Relaxed structures: MgTe/Zn0.625Cd0.375Se0.0625Te0.9375 on Zn0.5Mg0.5Te(001)

Each layer is strained to the substrate's lattice, and an alloy is one quasirandom cell.

Bulk MgTe, strained in its (001) plane (MgTe), relaxed in r2SCAN+rVV10:
{"group": "C2", "cell": {"a": 6.269, "b": 6.269, "c": 4.581, "beta": 133.17}, "sites": [["Mg", "2b", 0, 0.8749, 0.5], ["Te", "2a", 0, 0.1251, 0]]}

Bulk Zn0.625Cd0.375Se0.0625Te0.9375, strained in its (001) plane (6 Cd, 1 Se, 15 Te and 10 Zn atoms), relaxed in r2SCAN+rVV10:
32
Lattice="8.8657 0 0 0 8.8657 0 0 0 12.3427" pbc="T T T"
Zn 0.039 4.389 0.834
Cd 4.399 4.391 0.838
Cd 4.506 0.06 0.937
Zn 8.818 0.051 0.911
Se 6.775 0.13 2.351
Te 6.751 4.317 2.354
Te 2.12 0.003 2.453
Te 2.12 4.431 2.463
Zn 6.698 2.123 3.832
Cd 6.677 6.746 3.821
Zn 2.188 2.211 3.914
Zn 2.175 6.654 3.915
Te 4.453 2.191 5.313
Te 8.856 2.198 5.378
Te 4.339 6.657 5.423
Te 0.081 6.655 5.486
Zn 4.395 4.386 6.841
Zn 0.036 0.033 6.886
Zn 4.387 0.03 6.872
Zn 0.013 4.39 6.869
Te 6.653 -0.001 8.268
Te 6.642 4.431 8.266
Te 2.201 0.102 8.393
Te 2.198 4.33 8.385
Zn 2.166 2.209 9.981
Cd 6.702 2.217 9.981
Cd 6.71 6.647 9.978
Cd 2.157 6.656 10.002
Te 4.332 2.195 11.469
Te 4.449 6.683 11.607
Te 0.099 2.202 11.659
Te 8.849 6.668 11.802

A superlattice of the two layers (9 Cd, 24 Mg, 2 Se, 46 Te and 15 Zn atoms), relaxed in r2SCAN:
96
Lattice="8.8657 0 0 0 8.8657 0 0 0 38.5465" pbc="T T T"
Mg 4.443 4.403 0.828
Mg 0.013 0.018 0.936
Mg 4.425 0.018 0.863
Mg 8.861 4.403 0.901
Te 6.631 0 2.547
Te 2.241 4.412 2.527
Te 6.631 4.425 2.536
Te 2.241 0.013 2.569
Mg 2.227 2.223 4.226
Mg 6.643 2.215 4.213
Mg 2.227 6.636 4.197
Mg 6.644 6.643 4.204
Te 4.439 2.218 5.887
Te 8.864 2.218 5.874
Te 0.004 6.645 5.861
Te 4.433 6.645 5.874
Mg 0 4.435 7.54
Mg 4.436 4.435 7.546
Mg 0.001 8.862 7.536
Mg 4.435 8.862 7.542
Te 2.218 0 9.205
Te 6.651 0 9.208
Te 2.219 4.433 9.205
Te 6.651 4.433 9.208
Mg 2.225 2.217 10.874
Mg 6.644 2.218 10.877
Mg 2.225 6.649 10.872
Mg 6.644 6.648 10.874
Te 0.004 2.222 12.529
Te 0.003 6.646 12.522
Te 4.433 2.221 12.557
Te 4.433 6.646 12.552
Mg 0.008 4.438 14.197
Mg 4.428 4.438 14.237
Mg 0 8.863 14.179
Mg 4.435 8.864 14.223
Te 6.674 4.443 15.874
Te 2.194 4.451 15.901
Te 2.193 8.852 15.861
Te 6.675 8.86 15.866
Mg 2.157 2.198 17.523
Mg 6.711 2.216 17.522
Mg 2.151 6.673 17.582
Mg 6.71 6.655 17.554
Te 4.434 2.192 19.064
Te 4.447 6.692 19.118
Te 0.002 2.195 19.291
Te 8.846 6.677 19.347
Zn 0.013 4.41 20.773
Cd 4.41 4.424 20.752
Cd 4.51 0.034 20.856
Zn 8.797 0.036 20.869
Se 6.763 0.105 22.313
Te 6.74 4.34 22.311
Te 2.118 4.437 22.38
Te 2.121 8.861 22.381
Zn 6.692 2.124 23.772
Zn 2.184 2.213 23.844
Cd 6.673 6.741 23.809
Zn 2.17 6.652 23.865
Te 4.444 2.193 25.264
Te 8.854 2.2 25.326
Te 4.326 6.658 25.394
Te 0.088 6.657 25.457
Zn 4.384 0.037 26.84
Zn 0.009 4.386 26.839
Zn 4.389 4.383 26.809
Zn 0.036 0.041 26.855
Te 6.651 0.003 28.244
Te 6.638 4.429 28.241
Te 2.201 0.105 28.371
Te 2.195 4.327 28.363
Zn 2.166 2.209 29.967
Cd 6.702 2.218 29.967
Cd 6.71 6.647 29.96
Cd 2.16 6.656 29.984
Te 4.331 2.198 31.463
Te 0.101 2.205 31.649
Te 4.449 6.682 31.599
Te 8.853 6.667 31.788
Zn 8.822 0.052 33.245
Zn 0.047 4.39 33.177
Cd 4.398 4.392 33.183
Cd 4.496 0.061 33.276
Se 6.779 0.129 34.684
Te 6.758 4.306 34.691
Te 2.115 0.009 34.809
Te 2.119 4.427 34.823
Cd 6.689 6.74 36.146
Zn 6.708 2.114 36.181
Zn 2.186 2.21 36.297
Zn 2.168 6.658 36.275
Te 4.475 2.189 37.671
Te 8.844 2.192 37.777
Te 4.363 6.66 37.751
Te 0.063 6.66 37.857
